Relaxed structures from a DFT study of these cases:
- a 2-atom Al cluster on Ta(110)
- a single Al adatom on Ta(110)
- a 3-atom Al cluster on Ta(110)
- a 4-atom Al cluster on Ta(110)
- a 5-atom Al cluster on Ta(110)
- a 6-atom Al cluster on Ta(110)

They can include metastable forms and reference structures, such as a clean host or a free molecule. Learned potentials proposed many of the starting structures, and made any amorphous part.

A slab (AlTa96), relaxed in r2SCAN+rVV10 with the first 48 atoms held:
97
Lattice="11.4114 -8.0691 0 7.6076 10.7588 0 0 0 25.5" pbc="T T F"
Ta 7.608 -5.379 2
Ta 10.46 -5.379 2
Ta 3.804 -2.69 2
Ta 6.657 -2.69 2
Ta 9.51 -2.69 2
Ta 12.362 -2.69 2
Ta 0 0 2
Ta 2.853 0 2
Ta 5.706 0 2
Ta 8.559 0 2
Ta 11.411 0 2
Ta 14.264 0 2
Ta 1.902 2.69 2
Ta 4.755 2.69 2
Ta 7.608 2.69 2
Ta 10.46 2.69 2
Ta 13.313 2.69 2
Ta 16.166 2.69 2
Ta 3.804 5.379 2
Ta 6.657 5.379 2
Ta 9.51 5.379 2
Ta 12.362 5.379 2
Ta 5.706 8.069 2
Ta 8.559 8.069 2
Ta 9.51 -6.724 4.329
Ta 5.706 -4.035 4.329
Ta 8.559 -4.035 4.329
Ta 11.411 -4.035 4.329
Ta 1.902 -1.345 4.329
Ta 4.755 -1.345 4.329
Ta 7.608 -1.345 4.329
Ta 10.46 -1.345 4.329
Ta 13.313 -1.345 4.329
Ta 0.951 1.345 4.329
Ta 3.804 1.345 4.329
Ta 6.657 1.345 4.329
Ta 9.51 1.345 4.329
Ta 12.362 1.345 4.329
Ta 15.215 1.345 4.329
Ta 2.853 4.035 4.329
Ta 5.706 4.035 4.329
Ta 8.559 4.035 4.329
Ta 11.411 4.035 4.329
Ta 14.264 4.035 4.329
Ta 4.755 6.724 4.329
Ta 7.608 6.724 4.329
Ta 10.46 6.724 4.329
Ta 6.657 9.414 4.329
Ta 7.611 -5.376 6.641
Ta 9.507 -2.694 6.641
Ta 12.362 -2.694 6.644
Ta 15.214 -2.688 6.636
Ta 8.555 -0.002 6.644
Ta 11.41 -0.002 6.64
Ta 14.265 0 6.632
Ta 17.115 0.001 6.635
Ta 4.767 2.707 6.613
Ta 7.611 2.688 6.636
Ta 10.46 2.69 6.632
Ta 13.315 2.692 6.64
Ta 16.171 2.691 6.644
Ta 6.657 5.379 6.631
Ta 9.512 5.377 6.636
Ta 12.363 5.384 6.644
Ta 8.546 8.051 6.613
Ta 11.406 -8.062 6.659
Ta 10.461 -5.38 6.654
Ta 13.305 -5.377 6.659
Ta 3.813 -2.692 6.659
Ta 6.657 -2.69 6.654
Ta 2.853 0 6.67
Ta 5.711 -0.008 6.659
Ta 9.486 -6.708 8.892
Ta 5.729 -4.052 8.892
Ta 8.559 -4.035 8.879
Ta 11.389 -4.018 8.891
Ta 14.237 -4.004 8.898
Ta 7.632 -1.361 8.892
Ta 4.747 -1.339 8.94
Ta 10.469 -1.333 8.862
Ta 13.328 -1.348 8.869
Ta 0.961 1.338 8.94
Ta 6.694 1.328 8.898
Ta 12.363 1.345 8.872
Ta 15.224 1.332 8.869
Ta 9.502 1.358 8.869
Ta 18.031 1.36 8.898
Ta 3.891 1.469 8.856
Ta 5.713 4.044 8.877
Ta 8.557 4.035 8.868
Ta 11.396 4.038 8.869
Ta 14.256 4.022 8.863
Ta 4.756 6.723 8.868
Ta 7.601 6.715 8.878
Ta 10.489 6.695 8.898
Ta 9.422 9.291 8.856
Al 2.854 -0.001 10.753

A slab (AlTa96), relaxed in RPBE with the first 48 atoms held:
97
Lattice="11.5673 -8.1793 0 7.7115 10.9058 0 0 0 25.8483" pbc="T T F"
Ta 7.712 -5.453 2.027
Ta 10.603 -5.452 2.027
Ta 3.856 -2.727 2.027
Ta 6.748 -2.727 2.027
Ta 9.64 -2.727 2.027
Ta 12.531 -2.727 2.027
Ta 0 0 2.027
Ta 2.892 0 2.027
Ta 5.784 0 2.027
Ta 8.676 0 2.027
Ta 11.567 0 2.027
Ta 14.459 0 2.027
Ta 1.928 2.727 2.027
Ta 4.82 2.727 2.027
Ta 7.712 2.727 2.027
Ta 10.603 2.727 2.027
Ta 13.495 2.727 2.027
Ta 16.387 2.727 2.027
Ta 3.856 5.452 2.027
Ta 6.748 5.452 2.027
Ta 9.64 5.452 2.027
Ta 12.531 5.452 2.027
Ta 5.784 8.179 2.027
Ta 8.676 8.179 2.027
Ta 9.64 -6.816 4.388
Ta 5.784 -4.09 4.388
Ta 8.676 -4.09 4.388
Ta 11.567 -4.09 4.388
Ta 1.928 -1.363 4.388
Ta 4.82 -1.363 4.388
Ta 7.712 -1.363 4.388
Ta 10.603 -1.363 4.388
Ta 13.495 -1.363 4.388
Ta 0.964 1.363 4.388
Ta 3.856 1.363 4.388
Ta 6.748 1.363 4.388
Ta 9.64 1.363 4.388
Ta 12.531 1.363 4.388
Ta 15.423 1.363 4.388
Ta 2.892 4.09 4.388
Ta 5.784 4.09 4.388
Ta 8.676 4.09 4.388
Ta 11.567 4.09 4.388
Ta 14.459 4.09 4.388
Ta 4.82 6.816 4.388
Ta 7.712 6.816 4.388
Ta 10.603 6.816 4.388
Ta 6.748 9.542 4.388
Ta 10.604 -5.454 6.746
Ta 7.715 -5.449 6.732
Ta 6.747 -2.727 6.746
Ta 9.637 -2.731 6.732
Ta 12.531 -2.731 6.735
Ta 15.421 -2.724 6.727
Ta 8.671 -0.002 6.735
Ta 11.566 -0.002 6.732
Ta 14.46 -0.001 6.723
Ta 17.348 0.001 6.727
Ta 4.832 2.744 6.705
Ta 7.714 2.725 6.727
Ta 10.603 2.727 6.723
Ta 13.497 2.729 6.732
Ta 16.392 2.728 6.735
Ta 6.748 5.453 6.723
Ta 9.642 5.451 6.727
Ta 12.531 5.457 6.735
Ta 8.663 8.161 6.705
Ta 11.562 -8.172 6.751
Ta 13.486 -5.45 6.751
Ta 3.865 -2.729 6.751
Ta 2.892 0 6.762
Ta 5.789 -0.008 6.751
Ta 9.616 -6.8 9.004
Ta 5.807 -4.107 9.004
Ta 8.676 -4.09 8.991
Ta 11.544 -4.073 9.004
Ta 14.431 -4.059 9.01
Ta 7.736 -1.38 9.004
Ta 10.612 -1.351 8.974
Ta 13.51 -1.367 8.981
Ta 6.786 1.346 9.01
Ta 9.632 1.377 8.982
Ta 12.532 1.363 8.985
Ta 15.432 1.35 8.981
Ta 18.277 1.379 9.01
Ta 3.944 1.489 8.968
Ta 5.791 4.099 8.99
Ta 8.674 4.09 8.98
Ta 11.552 4.093 8.982
Ta 14.451 4.077 8.975
Ta 4.821 6.815 8.98
Ta 7.705 6.806 8.99
Ta 10.632 6.786 9.011
Ta 9.551 9.418 8.968
Ta 4.812 -1.357 9.053
Ta 0.974 1.357 9.053
Al 2.893 -0.002 10.891

A slab (AlTa96), relaxed in PBEsol with the first 48 atoms held:
97
Lattice="11.3674 -8.038 0 7.5783 10.7173 0 0 0 25.4016" pbc="T T F"
Ta 7.579 -5.358 1.992
Ta 10.42 -5.358 1.992
Ta 3.789 -2.68 1.992
Ta 6.631 -2.68 1.992
Ta 9.473 -2.68 1.992
Ta 12.314 -2.68 1.992
Ta 0 0 1.992
Ta 2.842 0 1.992
Ta 5.684 0 1.992
Ta 8.526 0 1.992
Ta 11.367 0 1.992
Ta 14.209 0 1.992
Ta 1.895 2.68 1.992
Ta 4.737 2.68 1.992
Ta 7.579 2.68 1.992
Ta 10.42 2.68 1.992
Ta 13.262 2.68 1.992
Ta 16.104 2.68 1.992
Ta 3.789 5.358 1.992
Ta 6.631 5.358 1.992
Ta 9.473 5.358 1.992
Ta 12.314 5.358 1.992
Ta 5.684 8.038 1.992
Ta 8.526 8.038 1.992
Ta 9.473 -6.698 4.312
Ta 5.684 -4.019 4.312
Ta 8.526 -4.019 4.312
Ta 11.367 -4.019 4.312
Ta 1.895 -1.34 4.312
Ta 4.737 -1.34 4.312
Ta 7.579 -1.34 4.312
Ta 10.42 -1.34 4.312
Ta 13.262 -1.34 4.312
Ta 0.947 1.34 4.312
Ta 3.789 1.34 4.312
Ta 6.631 1.34 4.312
Ta 9.473 1.34 4.312
Ta 12.314 1.34 4.312
Ta 15.156 1.34 4.312
Ta 2.842 4.019 4.312
Ta 5.684 4.019 4.312
Ta 8.526 4.019 4.312
Ta 11.367 4.019 4.312
Ta 14.209 4.019 4.312
Ta 4.737 6.698 4.312
Ta 7.579 6.698 4.312
Ta 10.42 6.698 4.312
Ta 6.631 9.378 4.312
Ta 11.362 -8.03 6.632
Ta 7.581 -5.355 6.614
Ta 10.421 -5.359 6.628
Ta 13.253 -5.356 6.632
Ta 3.799 -2.682 6.632
Ta 6.631 -2.679 6.628
Ta 9.47 -2.683 6.614
Ta 12.315 -2.684 6.617
Ta 15.155 -2.677 6.609
Ta 2.842 0 6.643
Ta 5.689 -0.008 6.632
Ta 8.521 -0.002 6.617
Ta 11.366 -0.002 6.613
Ta 14.21 0 6.605
Ta 17.048 0.001 6.609
Ta 4.749 2.697 6.587
Ta 7.581 2.678 6.609
Ta 10.42 2.68 6.605
Ta 13.264 2.682 6.614
Ta 16.108 2.681 6.617
Ta 6.631 5.359 6.604
Ta 9.475 5.357 6.609
Ta 12.315 5.363 6.617
Ta 8.513 8.02 6.587
Ta 8.526 -4.019 8.842
Ta 10.429 -1.328 8.826
Ta 13.277 -1.343 8.832
Ta 12.315 1.34 8.835
Ta 15.165 1.327 8.832
Ta 9.465 1.353 8.833
Ta 3.876 1.463 8.82
Ta 5.691 4.028 8.841
Ta 8.524 4.02 8.831
Ta 11.353 4.022 8.833
Ta 14.201 4.007 8.826
Ta 4.738 6.697 8.831
Ta 7.572 6.689 8.841
Ta 9.385 9.255 8.819
Ta 9.45 -6.683 8.855
Ta 5.707 -4.036 8.855
Ta 11.345 -4.003 8.855
Ta 14.182 -3.989 8.861
Ta 7.603 -1.356 8.855
Ta 4.729 -1.334 8.903
Ta 0.957 1.333 8.903
Ta 6.669 1.323 8.861
Ta 17.961 1.355 8.861
Ta 10.449 6.669 8.861
Al 2.843 -0.001 10.709

A slab (Al2Ta96), relaxed in r2SCAN+rVV10 with the first 48 atoms held:
98
Lattice="11.4114 -8.0691 0 7.6076 10.7588 0 0 0 25.5" pbc="T T F"
Ta 7.608 -5.379 2
Ta 10.46 -5.379 2
Ta 3.804 -2.69 2
Ta 6.657 -2.69 2
Ta 9.51 -2.69 2
Ta 12.362 -2.69 2
Ta 0 0 2
Ta 2.853 0 2
Ta 5.706 0 2
Ta 8.559 0 2
Ta 11.411 0 2
Ta 14.264 0 2
Ta 1.902 2.69 2
Ta 4.755 2.69 2
Ta 7.608 2.69 2
Ta 10.46 2.69 2
Ta 13.313 2.69 2
Ta 16.166 2.69 2
Ta 3.804 5.379 2
Ta 6.657 5.379 2
Ta 9.51 5.379 2
Ta 12.362 5.379 2
Ta 5.706 8.069 2
Ta 8.559 8.069 2
Ta 9.51 -6.724 4.329
Ta 5.706 -4.035 4.329
Ta 8.559 -4.035 4.329
Ta 11.411 -4.035 4.329
Ta 1.902 -1.345 4.329
Ta 4.755 -1.345 4.329
Ta 7.608 -1.345 4.329
Ta 10.46 -1.345 4.329
Ta 13.313 -1.345 4.329
Ta 0.951 1.345 4.329
Ta 3.804 1.345 4.329
Ta 6.657 1.345 4.329
Ta 9.51 1.345 4.329
Ta 12.362 1.345 4.329
Ta 15.215 1.345 4.329
Ta 2.853 4.035 4.329
Ta 5.706 4.035 4.329
Ta 8.559 4.035 4.329
Ta 11.411 4.035 4.329
Ta 14.264 4.035 4.329
Ta 4.755 6.724 4.329
Ta 7.608 6.724 4.329
Ta 10.46 6.724 4.329
Ta 6.657 9.414 4.329
Ta 9.504 -2.702 6.648
Ta 12.356 -2.697 6.642
Ta 15.211 -2.685 6.624
Ta 5.727 0.007 6.633
Ta 8.567 -0.002 6.633
Ta 11.412 -0.001 6.63
Ta 14.264 0.001 6.63
Ta 17.109 0.002 6.633
Ta 4.769 2.717 6.605
Ta 7.613 2.684 6.625
Ta 10.465 2.685 6.624
Ta 13.319 2.697 6.642
Ta 16.171 2.701 6.647
Ta 6.651 5.385 6.625
Ta 9.496 5.352 6.606
Ta 8.537 8.062 6.633
Ta 11.404 -8.064 6.676
Ta 7.607 -5.375 6.652
Ta 10.461 -5.384 6.652
Ta 13.308 -5.384 6.652
Ta 3.815 -2.686 6.689
Ta 6.664 -2.695 6.677
Ta 2.842 -0.004 6.689
Ta 12.368 5.384 6.652
Ta 3.87 1.505 8.849
Ta 10.395 6.565 8.849
Ta 9.511 -6.695 8.897
Ta 8.557 -4.064 8.897
Ta 11.397 -4.03 8.881
Ta 14.256 -3.99 8.893
Ta 7.706 -1.355 8.91
Ta 10.479 -1.335 8.865
Ta 13.311 -1.348 8.874
Ta 4.934 -1.207 8.944
Ta 6.697 1.345 8.9
Ta 12.365 1.348 8.874
Ta 15.197 1.335 8.864
Ta 9.512 1.352 8.869
Ta 17.97 1.355 8.91
Ta 8.556 3.994 8.874
Ta 11.42 3.99 8.893
Ta 14.279 4.03 8.882
Ta 5.708 4.076 8.874
Ta 4.753 6.718 8.869
Ta 7.568 6.724 8.9
Ta 9.331 9.276 8.944
Ta 1.02 1.313 8.955
Ta 13.244 6.756 8.955
Al 2.996 -0.045 10.782
Al 11.267 8.114 10.782

A slab (Al2Ta96), relaxed in RPBE with the first 48 atoms held:
98
Lattice="11.5673 -8.1793 0 7.7115 10.9058 0 0 0 25.8483" pbc="T T F"
Ta 7.712 -5.453 2.027
Ta 10.603 -5.452 2.027
Ta 3.856 -2.727 2.027
Ta 6.748 -2.727 2.027
Ta 9.64 -2.727 2.027
Ta 12.531 -2.727 2.027
Ta 0 0 2.027
Ta 2.892 0 2.027
Ta 5.784 0 2.027
Ta 8.676 0 2.027
Ta 11.567 0 2.027
Ta 14.459 0 2.027
Ta 1.928 2.727 2.027
Ta 4.82 2.727 2.027
Ta 7.712 2.727 2.027
Ta 10.603 2.727 2.027
Ta 13.495 2.727 2.027
Ta 16.387 2.727 2.027
Ta 3.856 5.452 2.027
Ta 6.748 5.452 2.027
Ta 9.64 5.452 2.027
Ta 12.531 5.452 2.027
Ta 5.784 8.179 2.027
Ta 8.676 8.179 2.027
Ta 9.64 -6.816 4.388
Ta 5.784 -4.09 4.388
Ta 8.676 -4.09 4.388
Ta 11.567 -4.09 4.388
Ta 1.928 -1.363 4.388
Ta 4.82 -1.363 4.388
Ta 7.712 -1.363 4.388
Ta 10.603 -1.363 4.388
Ta 13.495 -1.363 4.388
Ta 0.964 1.363 4.388
Ta 3.856 1.363 4.388
Ta 6.748 1.363 4.388
Ta 9.64 1.363 4.388
Ta 12.531 1.363 4.388
Ta 15.423 1.363 4.388
Ta 2.892 4.09 4.388
Ta 5.784 4.09 4.388
Ta 8.676 4.09 4.388
Ta 11.567 4.09 4.388
Ta 14.459 4.09 4.388
Ta 4.82 6.816 4.388
Ta 7.712 6.816 4.388
Ta 10.603 6.816 4.388
Ta 6.748 9.542 4.388
Ta 10.604 -5.458 6.744
Ta 7.71 -5.448 6.744
Ta 9.634 -2.738 6.742
Ta 12.526 -2.735 6.736
Ta 15.418 -2.721 6.717
Ta 5.804 0.009 6.723
Ta 8.684 -0.003 6.725
Ta 11.568 -0.001 6.724
Ta 14.458 0.001 6.724
Ta 17.343 0.003 6.725
Ta 1.923 2.718 6.747
Ta 7.718 2.72 6.719
Ta 10.609 2.721 6.717
Ta 13.501 2.735 6.736
Ta 16.393 2.739 6.741
Ta 4.831 2.754 6.697
Ta 9.628 5.425 6.697
Ta 6.742 5.459 6.719
Ta 12.537 5.461 6.747
Ta 8.656 8.171 6.723
Ta 11.562 -8.176 6.77
Ta 3.865 -2.721 6.782
Ta 6.753 -2.73 6.77
Ta 2.882 -0.005 6.782
Ta 9.646 -6.786 9.008
Ta 8.669 -4.12 9.008
Ta 11.553 -4.093 8.992
Ta 14.451 -4.044 9.002
Ta 7.808 -1.373 9.019
Ta 10.626 -1.355 8.979
Ta 13.492 -1.365 8.989
Ta 6.787 1.359 9.008
Ta 9.643 1.368 8.98
Ta 12.534 1.365 8.989
Ta 15.401 1.355 8.979
Ta 18.219 1.373 9.019
Ta 3.921 1.523 8.978
Ta 11.575 4.044 9.003
Ta 5.784 4.129 8.986
Ta 8.676 4.05 8.986
Ta 14.473 4.092 8.992
Ta 10.539 6.657 8.978
Ta 4.816 6.812 8.98
Ta 7.672 6.82 9.008
Ta 5.001 -1.213 9.065
Ta 1.039 1.32 9.071
Ta 13.42 6.859 9.071
Ta 9.458 9.392 9.065
Al 3.033 -0.054 10.932
Al 11.426 8.234 10.933

A slab (Al2Ta96), relaxed in PBEsol with the first 48 atoms held:
98
Lattice="11.3674 -8.038 0 7.5783 10.7173 0 0 0 25.4016" pbc="T T F"
Ta 7.579 -5.358 1.992
Ta 10.42 -5.358 1.992
Ta 3.789 -2.68 1.992
Ta 6.631 -2.68 1.992
Ta 9.473 -2.68 1.992
Ta 12.314 -2.68 1.992
Ta 0 0 1.992
Ta 2.842 0 1.992
Ta 5.684 0 1.992
Ta 8.526 0 1.992
Ta 11.367 0 1.992
Ta 14.209 0 1.992
Ta 1.895 2.68 1.992
Ta 4.737 2.68 1.992
Ta 7.579 2.68 1.992
Ta 10.42 2.68 1.992
Ta 13.262 2.68 1.992
Ta 16.104 2.68 1.992
Ta 3.789 5.358 1.992
Ta 6.631 5.358 1.992
Ta 9.473 5.358 1.992
Ta 12.314 5.358 1.992
Ta 5.684 8.038 1.992
Ta 8.526 8.038 1.992
Ta 9.473 -6.698 4.312
Ta 5.684 -4.019 4.312
Ta 8.526 -4.019 4.312
Ta 11.367 -4.019 4.312
Ta 1.895 -1.34 4.312
Ta 4.737 -1.34 4.312
Ta 7.579 -1.34 4.312
Ta 10.42 -1.34 4.312
Ta 13.262 -1.34 4.312
Ta 0.947 1.34 4.312
Ta 3.789 1.34 4.312
Ta 6.631 1.34 4.312
Ta 9.473 1.34 4.312
Ta 12.314 1.34 4.312
Ta 15.156 1.34 4.312
Ta 2.842 4.019 4.312
Ta 5.684 4.019 4.312
Ta 8.526 4.019 4.312
Ta 11.367 4.019 4.312
Ta 14.209 4.019 4.312
Ta 4.737 6.698 4.312
Ta 7.579 6.698 4.312
Ta 10.42 6.698 4.312
Ta 6.631 9.378 4.312
Ta 11.361 -8.032 6.649
Ta 7.577 -5.353 6.629
Ta 10.421 -5.364 6.629
Ta 13.254 -5.366 6.626
Ta 6.638 -2.686 6.649
Ta 9.468 -2.69 6.623
Ta 12.309 -2.687 6.618
Ta 15.151 -2.676 6.6
Ta 5.702 0.004 6.605
Ta 8.531 -0.001 6.608
Ta 11.367 -0.001 6.607
Ta 14.209 0.001 6.607
Ta 17.046 0.002 6.608
Ta 4.747 2.703 6.58
Ta 7.583 2.674 6.6
Ta 10.426 2.676 6.6
Ta 13.268 2.687 6.618
Ta 16.109 2.69 6.623
Ta 9.463 5.335 6.58
Ta 6.627 5.364 6.6
Ta 12.323 5.366 6.626
Ta 8.507 8.034 6.606
Ta 3.8 -2.673 6.663
Ta 2.831 -0.006 6.662
Ta 11.355 -4.018 8.843
Ta 10.438 -1.331 8.832
Ta 13.259 -1.342 8.838
Ta 9.474 1.346 8.831
Ta 12.317 1.343 8.838
Ta 15.138 1.331 8.832
Ta 3.849 1.489 8.818
Ta 8.525 3.978 8.835
Ta 14.222 4.018 8.843
Ta 5.684 4.06 8.835
Ta 10.36 6.55 8.819
Ta 4.736 6.692 8.83
Ta 9.473 -6.672 8.86
Ta 8.525 -4.045 8.859
Ta 14.2 -3.979 8.852
Ta 7.668 -1.352 8.867
Ta 4.907 -1.2 8.909
Ta 1.011 1.303 8.918
Ta 6.665 1.341 8.855
Ta 17.909 1.353 8.866
Ta 11.376 3.979 8.852
Ta 7.544 6.697 8.855
Ta 13.199 6.735 8.918
Ta 9.302 9.239 8.909
Al 2.974 -0.045 10.762
Al 11.236 8.083 10.762

A slab (Al3Ta96), relaxed in r2SCAN+rVV10 with the first 48 atoms held:
99
Lattice="11.4114 -8.0691 0 7.6076 10.7588 0 0 0 25.5" pbc="T T F"
Ta 7.608 -5.379 2
Ta 10.46 -5.379 2
Ta 3.804 -2.69 2
Ta 6.657 -2.69 2
Ta 9.51 -2.69 2
Ta 12.362 -2.69 2
Ta 0 0 2
Ta 2.853 0 2
Ta 5.706 0 2
Ta 8.559 0 2
Ta 11.411 0 2
Ta 14.264 0 2
Ta 1.902 2.69 2
Ta 4.755 2.69 2
Ta 7.608 2.69 2
Ta 10.46 2.69 2
Ta 13.313 2.69 2
Ta 16.166 2.69 2
Ta 3.804 5.379 2
Ta 6.657 5.379 2
Ta 9.51 5.379 2
Ta 12.362 5.379 2
Ta 5.706 8.069 2
Ta 8.559 8.069 2
Ta 9.51 -6.724 4.329
Ta 5.706 -4.035 4.329
Ta 8.559 -4.035 4.329
Ta 11.411 -4.035 4.329
Ta 1.902 -1.345 4.329
Ta 4.755 -1.345 4.329
Ta 7.608 -1.345 4.329
Ta 10.46 -1.345 4.329
Ta 13.313 -1.345 4.329
Ta 0.951 1.345 4.329
Ta 3.804 1.345 4.329
Ta 6.657 1.345 4.329
Ta 9.51 1.345 4.329
Ta 12.362 1.345 4.329
Ta 15.215 1.345 4.329
Ta 2.853 4.035 4.329
Ta 5.706 4.035 4.329
Ta 8.559 4.035 4.329
Ta 11.411 4.035 4.329
Ta 14.264 4.035 4.329
Ta 4.755 6.724 4.329
Ta 7.608 6.724 4.329
Ta 10.46 6.724 4.329
Ta 6.657 9.414 4.329
Ta 13.303 -5.373 6.65
Ta 9.507 -2.694 6.649
Ta 12.364 -2.693 6.641
Ta 15.213 -2.688 6.625
Ta 2.87 0.03 6.632
Ta 5.729 0.008 6.633
Ta 8.565 0.003 6.633
Ta 11.413 -0.001 6.632
Ta 14.268 0 6.641
Ta 17.107 0.008 6.65
Ta 4.757 2.7 6.638
Ta 7.61 2.688 6.625
Ta 10.46 2.683 6.633
Ta 13.317 2.694 6.649
Ta 6.648 5.374 6.638
Ta 9.51 5.356 6.633
Ta 8.536 8.044 6.632
Ta 11.391 -8.054 6.665
Ta 7.6 -5.374 6.656
Ta 10.451 -5.378 6.652
Ta 3.808 -2.692 6.684
Ta 6.664 -2.687 6.666
Ta 16.162 2.698 6.652
Ta 12.362 5.372 6.666
Ta 1.804 -1.275 8.738
Ta 9.49 -6.71 8.903
Ta 12.362 -6.686 8.936
Ta 5.667 -4.007 8.928
Ta 8.565 -4.046 8.895
Ta 11.395 -4.022 8.879
Ta 13.322 -1.351 8.878
Ta 7.699 -1.336 8.904
Ta 10.479 -1.336 8.877
Ta 4.879 -1.238 8.939
Ta 12.36 1.324 8.877
Ta 18.032 1.333 8.936
Ta 3.791 1.401 8.926
Ta 6.671 1.356 8.886
Ta 9.501 1.351 8.873
Ta 15.198 1.357 8.879
Ta 11.433 3.946 8.904
Ta 5.689 4.046 8.883
Ta 8.553 4.017 8.886
Ta 14.277 4.033 8.895
Ta 2.87 4.054 8.886
Ta 10.402 6.572 8.939
Ta 4.742 6.702 8.886
Ta 7.55 6.718 8.926
Al 3.01 -0.35 10.931
Al 8.941 8.037 10.931
Al 3.943 -2.788 10.97

A slab (Al3Ta96), relaxed in r2SCAN+rVV10 with the first 48 atoms held:
99
Lattice="11.4114 -8.0691 0 7.6076 10.7588 0 0 0 25.5" pbc="T T F"
Ta 7.608 -5.379 2
Ta 10.46 -5.379 2
Ta 3.804 -2.69 2
Ta 6.657 -2.69 2
Ta 9.51 -2.69 2
Ta 12.362 -2.69 2
Ta 0 0 2
Ta 2.853 0 2
Ta 5.706 0 2
Ta 8.559 0 2
Ta 11.411 0 2
Ta 14.264 0 2
Ta 1.902 2.69 2
Ta 4.755 2.69 2
Ta 7.608 2.69 2
Ta 10.46 2.69 2
Ta 13.313 2.69 2
Ta 16.166 2.69 2
Ta 3.804 5.379 2
Ta 6.657 5.379 2
Ta 9.51 5.379 2
Ta 12.362 5.379 2
Ta 5.706 8.069 2
Ta 8.559 8.069 2
Ta 9.51 -6.724 4.329
Ta 5.706 -4.035 4.329
Ta 8.559 -4.035 4.329
Ta 11.411 -4.035 4.329
Ta 1.902 -1.345 4.329
Ta 4.755 -1.345 4.329
Ta 7.608 -1.345 4.329
Ta 10.46 -1.345 4.329
Ta 13.313 -1.345 4.329
Ta 0.951 1.345 4.329
Ta 3.804 1.345 4.329
Ta 6.657 1.345 4.329
Ta 9.51 1.345 4.329
Ta 12.362 1.345 4.329
Ta 15.215 1.345 4.329
Ta 2.853 4.035 4.329
Ta 5.706 4.035 4.329
Ta 8.559 4.035 4.329
Ta 11.411 4.035 4.329
Ta 14.264 4.035 4.329
Ta 4.755 6.724 4.329
Ta 7.608 6.724 4.329
Ta 10.46 6.724 4.329
Ta 6.657 9.414 4.329
Ta 7.611 -5.375 6.649
Ta 3.816 -2.696 6.65
Ta 15.216 -2.665 6.632
Ta 2.836 -0.029 6.633
Ta 11.408 -0.005 6.649
Ta 14.265 0.006 6.633
Ta 17.115 0.001 6.623
Ta 4.777 2.716 6.633
Ta 7.617 2.68 6.65
Ta 10.457 2.689 6.64
Ta 13.313 2.69 6.632
Ta 16.161 2.687 6.633
Ta 18.996 2.681 6.632
Ta 6.668 5.385 6.637
Ta 9.513 5.377 6.626
Ta 12.362 5.383 6.641
Ta 8.557 8.057 6.637
Ta 10.454 -5.381 6.667
Ta 13.307 -5.375 6.682
Ta 6.666 -2.69 6.653
Ta 9.516 -2.695 6.657
Ta 12.362 -2.683 6.667
Ta 5.725 -0.013 6.665
Ta 8.562 -0.009 6.653
Ta 3.887 1.286 8.737
Ta 12.238 -6.835 8.938
Ta 11.455 -4.065 8.932
Ta 5.723 -4.047 8.88
Ta 8.552 -4.022 8.894
Ta 14.327 -3.88 8.938
Ta 4.753 -1.375 8.937
Ta 7.625 -1.357 8.905
Ta 10.447 -1.343 8.894
Ta 13.292 -1.258 8.904
Ta 16.174 -1.325 8.884
Ta 9.527 1.333 8.879
Ta 15.224 1.339 8.874
Ta 18.052 1.331 8.884
Ta 6.685 1.357 8.937
Ta 12.367 1.365 8.877
Ta 5.769 4.045 8.924
Ta 11.404 4.04 8.876
Ta 14.247 4.024 8.877
Ta 17.028 4.026 8.904
Ta 8.575 4.051 8.886
Ta 7.63 6.709 8.884
Ta 10.451 6.704 8.886
Ta 9.521 9.351 8.924
Al 2.702 0.329 10.925
Al 4.394 2.721 10.925
Al 13.194 -5.295 10.963
